Relaxed surfaces of BaOs2As2 (I4/mmm)

Miller indices refer to the conventional cell with roughly a = 4.2 Å, c = 12.2 Å. A slab's termination, or an adsorbate's site, needn't be the most stable one. Unless it was free, the lattice is the bulk crystal's, which may come from another functional.

A (001) slab (8 As, 4 Ba and 8 Os atoms), relaxed in r2SCAN:
20
Lattice="5.8672 0 0 0 5.8672 0 0 0 28.3932" pbc="T T F"
Ba 0 0 8.372
As 2.934 0 9.747
As 0 2.934 9.747
Os 1.482 1.482 11.065
Os 4.386 1.482 11.065
Os 1.482 4.386 11.065
Os 4.386 4.386 11.065
As 0 0 12.32
As 2.934 2.934 12.344
Ba 2.934 0 14.197
Ba 0 2.934 14.197
As 0 0 16.049
As 2.934 2.934 16.073
Os 1.452 1.452 17.328
Os 4.415 1.452 17.328
Os 1.452 4.415 17.328
Os 4.415 4.415 17.328
As 2.934 0 18.646
As 0 2.934 18.646
Ba 2.934 2.934 20.021

A (001) slab (4 As, 2 Ba and 4 Os atoms), relaxed in r2SCAN with the first 4 atoms held:
10
Lattice="4.1488 0 0 0 4.1488 0 0 0 26.524" pbc="T T F"
Ba 0 0 12.327
As 2.074 2.074 14.197
Os 2.074 0 15.476
Os 0 2.074 15.476
As 0 0 7.986
Os 2.074 0 9.291
Os 0 2.074 9.291
As 2.074 2.074 10.572
As 0 0 16.767
Ba 2.074 2.074 18.212
